Relaxed structures from a DFT study of the gas-phase ligand exchange RhCl3 + Al(CH3)3 → Rh(CH3)Cl2 + Al(CH3)2Cl

They can include metastable forms and fragments. Learned potentials proposed many of the starting structures.

A free molecule (1 C, 2 Cl, 3 H and 1 Rh atoms, triplet), relaxed in ωB97X-D3(BJ):
7
pbc="F F F"
Rh 0.79 0.383 -0.835
C -0.527 -0.252 0.54
H -0.517 -1.349 0.463
H -1.515 0.167 0.325
H -0.13 0.1 1.504
Cl -0.663 1.634 -1.93
Cl 2.563 -0.682 -0.067

A free molecule (1 C, 2 Cl, 3 H and 1 Rh atoms, singlet), relaxed in ωB97X-D3(BJ):
7
pbc="F F F"
Rh -0.939 0.793 -0.14
C 0.843 -0.043 -0.159
H 1.502 0.63 0.416
H 0.826 -1.046 0.285
H 1.149 -0.088 -1.219
Cl -2.025 -0.789 -1.159
Cl -1.357 0.543 1.977

The products' complex (1 Al, 3 C, 3 Cl, 9 H and 1 Rh atoms, singlet), relaxed in ωB97X-D3(BJ):
17
pbc="F F F"
Rh 0.342 -1.531 0.095
Cl 0.299 -2.911 -1.662
Cl -1.6 1.868 1.293
Cl 0.762 -0.525 2.215
Al 0.25 1.019 0.729
C -1.569 -1.842 0.559
H -1.541 -2.769 1.158
H -2.158 -2.001 -0.353
H -1.97 -1.012 1.156
C -0.118 -0.04 -1.239
H -0.753 -0.553 -1.971
H 0.801 0.292 -1.745
H -0.745 0.848 -0.99
C 1.765 2.116 0.256
H 2.086 2.718 1.122
H 1.521 2.816 -0.56
H 2.629 1.51 -0.063

An intermediate (1 Al, 3 C, 3 Cl, 9 H and 1 Rh atoms, singlet), relaxed in ωB97X-D3(BJ):
17
pbc="F F F"
Rh -0.7 -0.936 -1.353
Cl -0.593 -3.13 -1.953
Cl -1.828 -1.228 0.596
Cl -2.516 -0.62 -2.688
Al -0.051 0.142 0.62
C -0.652 1.283 -0.979
H -1.447 1.771 -0.383
H 0.283 1.873 -0.888
H -0.982 1.393 -2.018
C 0.509 1.047 2.22
H 1.404 1.665 2.041
H 0.753 0.33 3.02
H -0.284 1.711 2.601
C 1.245 -1.192 -0.249
H 1.516 -1.899 -1.04
H 2.044 -0.422 -0.231
H 1.298 -1.789 0.682
